Relaxed structures from a DFT study of interstitial Si at the Si core of the Frank partial of vacancy type in SiC (P63mc)

They can include metastable forms and reference structures, such as a clean host or a free molecule. Learned potentials proposed many of the starting structures, and made any amorphous part.

The defect in the perfect supercell (C384Si385), relaxed in r2SCAN:
769
Lattice="15.992 -20.1532 0 15.992 20.1532 0 0 0 12.3107" pbc="T T T"
Si 17.771 -17.618 0.017
C 17.762 -15.715 0.001
C 21.32 -13.227 -0.001
C 21.324 -8.187 -0.001
Si 7.108 -7.558 0.001
Si 23.102 -7.559 0.001
C 7.111 -5.665 0.003
C 12.439 -5.654 -0.001
C 23.102 -5.665 0.001
Si 5.333 -5.046 0.006
Si 10.662 -5.034 0.001
Si 21.326 -5.037 0
Si 26.655 -5.05 0.004
C 5.335 -3.158 0.009
C 26.655 -3.163 0.003
C 10.663 -3.147 0.003
C 15.995 -3.146 0
C 21.326 -3.15 0
Si 3.557 -2.534 0.012
Si 8.886 -2.519 0.005
Si 14.217 -2.516 0.001
Si 19.549 -2.518 -0.001
Si 24.881 -2.523 0.001
C 3.559 -0.635 0.014
C 8.886 -0.625 0.007
C 14.217 -0.623 0.002
C 19.549 -0.624 -0.001
Si 5.332 -0.006 0.01
Si 10.662 -0.001 0.004
Si 15.994 -0.001 0.001
Si 26.666 -0.006 -0.001
C 5.327 1.885 0.009
C 10.661 1.886 0.004
C 15.993 1.886 0
Si 7.105 2.516 0.006
Si 12.438 2.517 0.002
Si 17.77 2.516 -0.001
C 7.104 4.411 0.003
C 12.437 4.41 0.002
C 17.769 4.41 -0.001
Si 5.329 5.037 0.002
Si 10.66 5.033 0.002
Si 15.992 5.032 0
C 10.659 6.921 0.002
C 15.991 6.919 0.001
Si 14.214 7.549 0.002
Si 8.883 7.553 0.001
Si 19.544 7.551 0
C 8.883 9.447 0.001
C 14.215 9.442 0.003
C 19.546 9.445 0.001
Si 10.661 10.068 0.002
Si 15.992 10.064 0.003
Si 21.322 10.071 0
C 10.66 11.955 0.002
C 15.993 11.95 0.005
C 21.325 11.958 0.002
Si 12.438 12.582 0.004
Si 17.771 12.581 0.004
C 12.438 14.473 0.005
C 17.773 14.473 0.008
Si 15.994 15.091 0.008
C 15.995 16.975 0.013
Si 15.961 20.087 0.067
Si 14.574 -16.97 0.623
C 15.077 -15.507 1.488
Si 18.657 -15.109 1.542
Si 13.254 -14.979 1.535
C 18.655 -13.219 1.536
C 13.296 -13.136 1.529
Si 16.886 -12.566 1.536
Si 11.518 -12.548 1.532
C 11.537 -10.667 1.535
C 16.881 -10.679 1.535
C 22.21 -10.702 1.538
Si 7.991 -10.073 1.538
Si 13.321 -10.056 1.535
Si 18.66 -10.067 1.536
C 7.996 -8.186 1.54
C 13.326 -8.173 1.537
C 18.66 -8.18 1.536
C 23.988 -8.193 1.54
Si 9.771 -7.55 1.539
Si 20.437 -7.554 1.538
Si 25.766 -7.565 1.541
Si 15.104 -7.545 1.536
C 9.774 -5.658 1.54
C 15.105 -5.654 1.537
C 20.437 -5.66 1.538
C 25.766 -5.671 1.542
Si 7.997 -5.039 1.542
Si 13.328 -5.032 1.538
Si 18.661 -5.034 1.538
Si 23.991 -5.042 1.54
C 7.999 -3.151 1.544
C 23.992 -3.153 1.54
C 29.321 -3.177 1.547
C 13.328 -3.146 1.54
C 18.66 -3.147 1.538
Si 6.221 -2.524 1.547
Si 11.551 -2.517 1.542
Si 16.883 -2.516 1.539
Si 22.216 -2.519 1.538
Si 27.545 -2.53 1.541
C 6.221 -0.629 1.549
C 11.551 -0.624 1.543
C 16.883 -0.623 1.539
C 22.217 -0.624 1.537
C 27.559 -0.637 1.538
Si 29.384 -0.066 1.541
Si 7.997 -0.003 1.546
Si 13.328 -0.001 1.541
Si 18.66 -0.001 1.538
Si 23.996 -0.001 1.536
C 7.996 1.885 1.544
C 13.327 1.886 1.541
C 18.659 1.887 1.538
C 23.994 1.889 1.533
C 29.297 1.879 1.53
Si 9.773 2.516 1.542
Si 15.104 2.517 1.539
Si 20.436 2.517 1.536
Si 25.774 2.522 1.522
C 4.439 4.412 1.542
C 9.771 4.41 1.541
C 15.103 4.41 1.539
C 20.434 4.411 1.536
C 25.761 4.422 1.53
Si 7.994 5.034 1.541
Si 13.326 5.032 1.54
Si 18.657 5.033 1.538
Si 23.983 5.04 1.533
C 7.994 6.923 1.54
C 13.325 6.92 1.54
C 18.657 6.92 1.539
C 23.984 6.93 1.535
Si 16.88 7.549 1.54
Si 6.218 7.556 1.538
Si 11.549 7.551 1.54
Si 22.207 7.556 1.537
C 11.549 9.444 1.541
C 16.881 9.442 1.542
C 22.209 9.45 1.539
Si 7.996 10.072 1.539
Si 13.326 10.065 1.542
Si 18.658 10.066 1.541
C 13.327 11.951 1.543
C 18.66 11.952 1.543
Si 15.104 12.579 1.544
Si 20.438 12.584 1.542
C 15.106 14.47 1.548
C 20.444 14.474 1.545
Si 13.327 15.092 1.545
Si 18.668 15.087 1.548
C 2.683 -3.188 1.551
C 0.94 -0.706 1.579
Si 2.677 -0.026 1.556
C 2.661 1.879 1.554
Si 4.442 2.514 1.55
Si 16.901 17.578 1.556
Si 15.228 -18.676 1.754
Si 17.803 -17.653 3.116
C 17.76 -15.752 3.072
Si 15.993 -15.108 3.073
C 10.656 -13.214 3.07
C 15.991 -13.212 3.07
C 21.321 -13.229 3.077
Si 14.214 -12.565 3.077
Si 19.547 -12.592 3.076
C 8.881 -10.696 3.076
C 14.216 -10.678 3.074
C 19.546 -10.697 3.075
Si 10.654 -10.061 3.078
Si 15.994 -10.06 3.075
Si 21.324 -10.076 3.076
C 10.659 -8.177 3.079
C 15.993 -8.175 3.075
C 21.324 -8.188 3.077
Si 7.108 -7.559 3.08
Si 23.101 -7.559 3.078
Si 12.437 -7.547 3.077
Si 17.771 -7.549 3.076
C 7.112 -5.666 3.082
C 12.439 -5.655 3.078
C 17.771 -5.657 3.076
C 23.101 -5.665 3.078
Si 5.335 -5.049 3.084
Si 10.662 -5.035 3.079
Si 15.994 -5.033 3.077
Si 21.326 -5.038 3.077
Si 26.656 -5.049 3.081
C 5.338 -3.16 3.087
C 26.657 -3.161 3.081
C 10.663 -3.148 3.081
C 15.994 -3.146 3.077
C 21.326 -3.15 3.077
Si 3.56 -2.539 3.091
Si 8.886 -2.52 3.083
Si 14.217 -2.516 3.079
Si 19.55 -2.518 3.077
Si 24.883 -2.521 3.078
C 30.21 -0.706 3.137
C 3.564 -0.639 3.099
C 8.886 -0.625 3.084
C 14.217 -0.623 3.079
C 19.549 -0.624 3.076
C 24.887 -0.624 3.075
Si 5.336 -0.008 3.092
Si 10.662 -0.001 3.082
Si 15.994 -0.001 3.078
Si 21.327 -0.001 3.075
Si 26.672 -0.007 3.069
C 5.334 1.883 3.088
C 10.661 1.886 3.081
C 15.992 1.886 3.078
C 21.325 1.887 3.074
C 26.669 1.891 3.062
Si 7.109 2.515 3.084
Si 12.438 2.517 3.08
Si 17.769 2.517 3.076
Si 23.103 2.518 3.07
Si 28.438 2.536 3.077
C 7.106 4.411 3.081
C 12.437 4.41 3.079
C 17.768 4.41 3.076
C 23.098 4.413 3.072
C 28.433 4.439 3.064
Si 5.33 5.035 3.081
Si 10.66 5.033 3.08
Si 15.991 5.032 3.078
Si 21.321 5.035 3.075
Si 26.644 5.049 3.069
C 10.66 6.921 3.079
C 15.991 6.919 3.079
C 21.321 6.923 3.076
Si 14.214 7.549 3.079
Si 8.883 7.553 3.079
Si 19.544 7.551 3.078
Si 24.869 7.563 3.075
C 8.883 9.447 3.078
C 14.215 9.442 3.08
C 19.546 9.444 3.08
Si 10.661 10.068 3.079
Si 15.992 10.063 3.081
Si 21.322 10.07 3.079
C 15.993 11.949 3.083
C 10.66 11.955 3.08
C 21.325 11.956 3.081
Si 12.438 12.581 3.082
Si 17.771 12.578 3.084
C 12.438 14.473 3.085
C 17.776 14.468 3.087
Si 15.996 15.085 3.091
C 16.003 16.968 3.102
Si 14.213 17.578 3.103
Si 16.043 19.988 3.17
C 16.106 -18.381 3.271
C 15.103 -15.751 4.598
Si 13.329 -15.107 4.609
Si 18.654 -15.119 4.616
C 13.328 -13.217 4.608
C 18.655 -13.227 4.611
Si 11.547 -12.587 4.61
Si 16.881 -12.585 4.608
C 11.549 -10.692 4.612
C 16.882 -10.691 4.611
C 22.211 -10.703 4.615
Si 7.994 -10.076 4.617
Si 13.325 -10.064 4.614
Si 18.659 -10.071 4.613
C 7.996 -8.188 4.619
C 13.326 -8.178 4.615
C 18.659 -8.184 4.614
C 23.988 -8.193 4.617
Si 9.771 -7.551 4.618
Si 20.436 -7.555 4.615
Si 25.765 -7.565 4.619
Si 15.103 -7.547 4.614
C 9.774 -5.659 4.619
C 15.104 -5.655 4.615
C 20.436 -5.661 4.616
C 25.766 -5.671 4.62
Si 7.998 -5.04 4.621
Si 13.328 -5.033 4.616
Si 18.66 -5.035 4.615
Si 23.991 -5.042 4.617
C 2.683 -3.181 4.633
C 8 -3.152 4.623
C 23.991 -3.153 4.616
C 29.315 -3.189 4.636
C 13.329 -3.146 4.618
C 18.66 -3.148 4.615
Si 6.223 -2.525 4.626
Si 11.551 -2.517 4.62
Si 16.883 -2.517 4.616
Si 22.215 -2.52 4.615
Si 27.545 -2.533 4.621
C 6.225 -0.629 4.63
C 11.551 -0.624 4.62
C 16.883 -0.623 4.616
C 22.216 -0.625 4.614
C 27.544 -0.634 4.618
Si 2.685 -0.023 4.647
Si 7.999 -0.003 4.625
Si 13.328 -0.001 4.619
Si 18.66 -0.001 4.615
Si 23.994 -0.003 4.611
Si 29.322 -0.026 4.628
C 2.694 1.872 4.647
C 7.998 1.885 4.623
C 13.327 1.887 4.618
C 18.658 1.886 4.614
C 23.993 1.887 4.607
C 29.33 1.88 4.604
Si 4.457 2.51 4.635
Si 9.774 2.516 4.621
Si 15.104 2.516 4.617
Si 20.435 2.517 4.612
Si 25.77 2.518 4.603
C 4.44 4.409 4.618
C 9.772 4.41 4.619
C 15.103 4.41 4.617
C 20.433 4.411 4.613
C 25.765 4.416 4.606
Si 7.995 5.034 4.619
Si 13.326 5.032 4.618
Si 18.656 5.033 4.615
Si 23.986 5.037 4.61
C 7.995 6.922 4.617
C 13.325 6.919 4.618
C 18.657 6.92 4.617
C 23.986 6.926 4.613
Si 16.88 7.549 4.618
Si 6.219 7.555 4.616
Si 11.549 7.55 4.618
Si 22.209 7.555 4.615
C 11.548 9.443 4.618
C 16.881 9.442 4.62
C 22.211 9.448 4.618
Si 7.996 10.072 4.617
Si 13.326 10.064 4.619
Si 18.658 10.066 4.62
C 13.326 11.95 4.621
C 18.66 11.952 4.622
Si 15.104 12.577 4.623
Si 20.437 12.584 4.621
C 15.104 14.467 4.629
C 20.442 14.476 4.623
Si 13.324 15.086 4.63
Si 18.666 15.09 4.626
Si 15.117 -17.653 4.657
C 0.933 -0.704 4.699
Si 16.9 17.577 4.657
Si 15.994 -15.116 6.141
C 10.661 -13.224 6.148
C 15.992 -13.223 6.143
Si 14.216 -12.587 6.148
Si 19.547 -12.595 6.15
C 14.216 -10.692 6.15
Si 15.993 -10.065 6.148
C 21.323 1.886 6.149
C 26.655 1.887 6.143
Si 23.099 2.517 6.146
Si 28.434 2.516 6.141
C 23.098 4.412 6.148
C 28.43 4.415 6.141
Si 26.652 5.039 6.145
C 16 -18.28 6.188
Si 17.776 -17.646 6.172
C 17.769 -15.745 6.154
C 21.322 -13.229 6.154
C 8.884 -10.7 6.154
C 19.547 -10.699 6.15
Si 10.66 -10.072 6.152
Si 21.324 -10.077 6.153
C 10.661 -8.184 6.154
C 15.992 -8.179 6.151
C 21.323 -8.189 6.154
Si 7.108 -7.559 6.157
Si 17.77 -7.551 6.152
Si 23.101 -7.56 6.155
Si 12.437 -7.549 6.153
C 7.111 -5.666 6.16
C 12.439 -5.656 6.155
C 17.77 -5.658 6.154
C 23.101 -5.665 6.155
Si 5.334 -5.046 6.162
Si 10.662 -5.035 6.157
Si 15.994 -5.033 6.154
Si 21.325 -5.038 6.154
Si 26.654 -5.049 6.159
C 5.338 -3.158 6.166
C 21.325 -3.15 6.154
C 26.654 -3.159 6.159
C 10.664 -3.148 6.159
C 15.995 -3.146 6.155
Si 3.562 -2.533 6.172
Si 8.886 -2.519 6.162
Si 14.217 -2.516 6.156
Si 19.549 -2.518 6.154
Si 24.879 -2.523 6.155
C 3.57 -0.637 6.183
C 8.887 -0.625 6.164
C 14.217 -0.623 6.157
C 19.548 -0.624 6.153
C 24.878 -0.627 6.153
C 30.213 -0.641 6.166
Si 5.34 -0.007 6.173
Si 10.663 -0.001 6.16
Si 15.994 -0.001 6.155
Si 21.325 -0.002 6.152
Si 26.655 -0.006 6.152
C 5.341 1.883 6.172
C 10.662 1.886 6.16
C 15.992 1.886 6.155
Si 7.113 2.516 6.165
Si 12.438 2.517 6.158
Si 17.769 2.516 6.154
C 7.107 4.411 6.158
C 12.437 4.41 6.157
C 17.768 4.41 6.154
Si 5.33 5.035 6.157
Si 10.66 5.033 6.158
Si 15.991 5.032 6.156
Si 21.321 5.034 6.151
C 10.66 6.92 6.157
C 15.991 6.919 6.157
C 21.322 6.923 6.154
Si 14.214 7.549 6.157
Si 8.884 7.553 6.156
Si 19.545 7.551 6.156
Si 24.875 7.559 6.151
C 8.883 9.446 6.156
C 14.215 9.441 6.158
C 19.546 9.444 6.158
Si 10.66 10.067 6.157
Si 15.992 10.064 6.159
Si 21.322 10.07 6.157
C 15.993 11.95 6.162
C 10.659 11.954 6.158
C 21.324 11.958 6.16
Si 12.437 12.579 6.161
Si 17.77 12.582 6.162
C 12.435 14.469 6.165
C 17.772 14.474 6.165
Si 15.991 15.088 6.171
C 15.991 16.971 6.181
Si 14.217 17.612 6.165
Si 16.001 20.129 6.19
Si 15.104 -17.641 7.704
C 15.102 -15.738 7.677
Si 13.325 -15.113 7.68
Si 18.66 -15.115 7.691
C 13.327 -13.221 7.685
C 18.658 -13.223 7.687
Si 11.548 -12.59 7.687
Si 16.885 -12.58 7.676
C 11.55 -10.695 7.69
C 16.883 -10.688 7.682
C 22.211 -10.703 7.692
Si 7.995 -10.077 7.693
Si 13.326 -10.066 7.687
Si 18.66 -10.07 7.688
C 7.996 -8.189 7.695
C 13.326 -8.179 7.69
C 18.659 -8.182 7.691
C 23.987 -8.193 7.695
Si 9.772 -7.553 7.693
Si 20.437 -7.555 7.693
Si 25.765 -7.565 7.696
Si 15.103 -7.546 7.689
C 9.774 -5.66 7.695
C 15.104 -5.655 7.692
C 20.436 -5.661 7.693
C 25.763 -5.671 7.696
Si 7.997 -5.039 7.698
Si 13.328 -5.032 7.693
Si 18.66 -5.035 7.692
Si 23.989 -5.042 7.695
C 2.668 -3.162 7.708
C 7.999 -3.151 7.701
C 23.989 -3.154 7.693
C 29.317 -3.168 7.701
C 13.329 -3.146 7.695
C 18.66 -3.148 7.693
Si 6.222 -2.523 7.705
Si 11.552 -2.517 7.697
Si 16.883 -2.517 7.694
Si 22.213 -2.52 7.693
Si 27.543 -2.528 7.697
C 0.892 -0.639 7.728
C 6.225 -0.628 7.71
C 11.552 -0.623 7.698
C 16.883 -0.624 7.694
C 22.211 -0.626 7.691
C 27.542 -0.631 7.693
Si 2.667 -0.01 7.716
Si 7.999 -0.003 7.704
Si 13.329 -0.001 7.696
Si 18.66 -0.001 7.693
Si 23.987 -0.003 7.69
Si 29.322 -0.01 7.695
C 2.667 1.883 7.714
C 7.998 1.886 7.704
C 13.327 1.887 7.696
C 18.658 1.886 7.692
C 23.982 1.886 7.684
C 29.318 1.884 7.671
Si 4.443 2.514 7.706
Si 9.774 2.517 7.7
Si 15.104 2.516 7.695
Si 20.434 2.516 7.69
Si 25.756 2.518 7.679
C 4.442 4.411 7.696
C 9.772 4.41 7.697
C 15.103 4.41 7.695
C 20.433 4.41 7.69
C 25.761 4.415 7.681
Si 7.995 5.034 7.697
Si 13.326 5.032 7.696
Si 18.656 5.033 7.692
Si 23.985 5.037 7.686
C 7.995 6.923 7.695
C 13.325 6.919 7.696
C 18.656 6.92 7.694
C 23.986 6.926 7.689
Si 16.88 7.549 7.695
Si 6.22 7.556 7.693
Si 11.549 7.55 7.696
Si 22.209 7.555 7.692
C 11.548 9.443 7.696
C 16.881 9.442 7.697
C 22.211 9.449 7.695
Si 7.996 10.072 7.694
Si 13.326 10.063 7.697
Si 18.657 10.067 7.697
C 13.326 11.948 7.699
C 18.659 11.954 7.699
Si 15.103 12.579 7.701
Si 20.435 12.589 7.698
C 15.101 14.47 7.707
C 20.436 14.483 7.7
Si 13.325 15.097 7.701
Si 18.659 15.103 7.704
Si 16.882 17.618 7.715
C 15.983 -18.268 9.243
Si 17.756 -17.635 9.245
C 17.768 -15.734 9.229
Si 16.002 -15.084 9.196
C 10.658 -13.221 9.226
C 15.998 -13.197 9.212
C 21.323 -13.228 9.232
Si 14.216 -12.576 9.217
Si 19.549 -12.59 9.225
C 8.883 -10.698 9.231
C 14.216 -10.684 9.225
C 19.547 -10.695 9.227
Si 10.658 -10.069 9.228
Si 15.993 -10.058 9.22
Si 21.325 -10.076 9.23
C 10.661 -8.182 9.23
C 15.992 -8.174 9.226
C 21.324 -8.187 9.232
Si 7.107 -7.558 9.233
Si 23.101 -7.559 9.233
Si 12.437 -7.548 9.229
Si 17.771 -7.549 9.229
C 7.109 -5.664 9.236
C 12.439 -5.655 9.232
C 17.771 -5.656 9.231
C 23.101 -5.665 9.234
Si 5.331 -5.043 9.239
Si 10.662 -5.034 9.233
Si 15.994 -5.033 9.231
Si 21.326 -5.038 9.232
Si 26.653 -5.049 9.235
C 5.332 -3.155 9.242
C 21.325 -3.15 9.232
C 26.652 -3.161 9.233
C 10.664 -3.147 9.236
C 15.995 -3.146 9.232
Si 3.554 -2.526 9.248
Si 8.887 -2.519 9.239
Si 14.217 -2.516 9.234
Si 19.549 -2.518 9.232
Si 24.877 -2.524 9.232
C 8.888 -0.625 9.241
C 14.217 -0.623 9.235
C 19.548 -0.624 9.232
C 24.873 -0.629 9.228
C 30.209 -0.646 9.228
Si 5.33 -0.005 9.247
Si 10.663 -0.001 9.238
Si 15.994 -0.001 9.233
Si 21.325 -0.002 9.231
Si 26.648 -0.006 9.229
C 5.328 1.885 9.246
C 10.662 1.886 9.238
C 15.993 1.886 9.233
C 21.322 1.886 9.229
C 26.634 1.887 9.213
Si 7.106 2.516 9.241
Si 12.439 2.517 9.236
Si 17.77 2.516 9.232
Si 23.097 2.517 9.226
Si 28.407 2.507 9.191
C 7.106 4.411 9.236
C 12.437 4.41 9.235
C 17.769 4.41 9.232
C 23.096 4.413 9.224
C 28.421 4.413 9.212
Si 5.33 5.036 9.234
Si 10.66 5.033 9.236
Si 15.992 5.032 9.233
Si 21.32 5.035 9.228
Si 26.647 5.041 9.22
C 10.66 6.921 9.235
C 15.991 6.919 9.234
C 21.32 6.923 9.23
Si 14.214 7.549 9.235
Si 8.883 7.553 9.234
Si 19.544 7.552 9.232
Si 24.872 7.56 9.228
C 8.883 9.447 9.234
C 14.215 9.441 9.236
C 19.546 9.445 9.235
Si 10.66 10.068 9.235
Si 15.992 10.064 9.236
Si 21.321 10.072 9.233
C 10.659 11.954 9.235
C 15.993 11.95 9.238
C 21.323 11.96 9.235
Si 12.437 12.581 9.236
Si 17.77 12.584 9.238
C 12.435 14.471 9.236
C 17.77 14.477 9.241
Si 15.992 15.097 9.243
C 15.993 16.983 9.248
Si 14.216 17.614 9.238
C 3.553 -0.629 9.255
Si 15.989 20.143 9.261
Si 15.037 -17.61 10.745
C 15.109 -15.686 10.728
Si 13.311 -15.08 10.74
Si 16.894 -12.548 10.74
Si 29.302 -0.033 10.747
C 29.273 1.843 10.693
Si 18.66 -15.106 10.764
C 13.321 -13.197 10.757
C 18.658 -13.215 10.764
Si 11.539 -12.576 10.763
C 11.546 -10.684 10.768
C 16.886 -10.667 10.756
C 22.21 -10.702 10.771
Si 7.991 -10.073 10.768
Si 13.323 -10.057 10.762
Si 18.664 -10.062 10.765
C 7.996 -8.186 10.771
C 13.326 -8.174 10.767
C 18.661 -8.177 10.769
C 23.988 -8.193 10.773
Si 9.771 -7.55 10.769
Si 20.438 -7.552 10.771
Si 25.765 -7.565 10.774
Si 15.104 -7.545 10.767
C 9.774 -5.658 10.772
C 15.105 -5.654 10.77
C 20.437 -5.659 10.771
C 25.765 -5.671 10.774
Si 7.997 -5.038 10.774
Si 13.328 -5.032 10.771
Si 18.661 -5.034 10.771
Si 23.99 -5.042 10.773
C 2.667 -3.163 10.784
C 7.998 -3.151 10.777
C 23.99 -3.153 10.772
C 29.314 -3.183 10.769
C 13.329 -3.146 10.773
C 18.66 -3.147 10.771
Si 6.221 -2.523 10.781
Si 11.552 -2.517 10.775
Si 16.883 -2.516 10.771
Si 22.215 -2.52 10.771
Si 27.54 -2.536 10.773
C 0.882 -0.64 10.801
C 6.222 -0.628 10.783
C 11.552 -0.624 10.776
C 16.883 -0.623 10.772
C 22.214 -0.626 10.77
C 27.53 -0.643 10.765
Si 2.653 -0.009 10.795
Si 7.997 -0.003 10.779
Si 13.329 -0.001 10.774
Si 18.66 -0.001 10.771
Si 23.991 -0.003 10.77
C 2.651 1.889 10.79
C 7.995 1.886 10.779
C 13.328 1.887 10.774
C 18.659 1.886 10.771
C 23.983 1.887 10.764
Si 4.435 2.516 10.782
Si 9.772 2.517 10.776
Si 15.104 2.516 10.773
Si 20.435 2.517 10.769
Si 25.758 2.518 10.759
C 4.439 4.414 10.774
C 9.771 4.411 10.774
C 15.103 4.41 10.772
C 20.434 4.411 10.768
C 25.755 4.418 10.757
Si 7.994 5.034 10.775
Si 13.326 5.032 10.774
Si 18.657 5.033 10.771
Si 23.98 5.039 10.762
C 7.994 6.923 10.773
C 13.325 6.92 10.774
C 18.657 6.92 10.771
C 23.983 6.929 10.766
Si 16.88 7.549 10.773
Si 6.218 7.556 10.771
Si 11.549 7.551 10.774
Si 22.207 7.556 10.768
C 11.549 9.444 10.774
C 16.881 9.442 10.775
C 22.209 9.45 10.771
Si 7.996 10.072 10.772
Si 13.326 10.065 10.774
Si 18.657 10.067 10.774
C 13.326 11.951 10.775
C 18.659 11.954 10.776
Si 15.104 12.58 10.777
Si 20.435 12.589 10.775
C 15.103 14.471 10.78
C 20.437 14.483 10.778
Si 13.324 15.091 10.773
Si 18.659 15.102 10.78
Si 16.881 17.62 10.786
Si 16.03 -14.98 12.246
Si 28.432 2.543 12.233
C 16.001 -18.274 12.297
C 10.644 -13.197 12.303
C 16.004 -13.137 12.278
Si 19.546 -12.589 12.306
Si 14.207 -12.549 12.291
C 8.877 -10.69 12.308
C 14.212 -10.668 12.302
C 19.545 -10.694 12.306
Si 10.652 -10.059 12.304
Si 15.995 -10.057 12.302
Si 21.324 -10.075 12.309
C 10.659 -8.175 12.307
C 15.994 -8.173 12.307
Si 12.437 -7.546 12.307
Si 17.772 -7.548 12.308
C 17.771 -5.656 12.309
Si 15.994 -5.032 12.309
C 30.182 -0.689 12.271
C 24.883 -0.627 12.309
Si 21.327 -0.002 12.309
C 21.324 1.887 12.308
C 26.652 1.888 12.293
Si 23.101 2.517 12.305
C 23.098 4.413 12.304
C 28.393 4.467 12.29
Si 21.321 5.035 12.307
Si 26.619 5.069 12.295
C 21.321 6.923 12.308
Si 24.862 7.572 12.304
Si 14.21 17.591 12.306
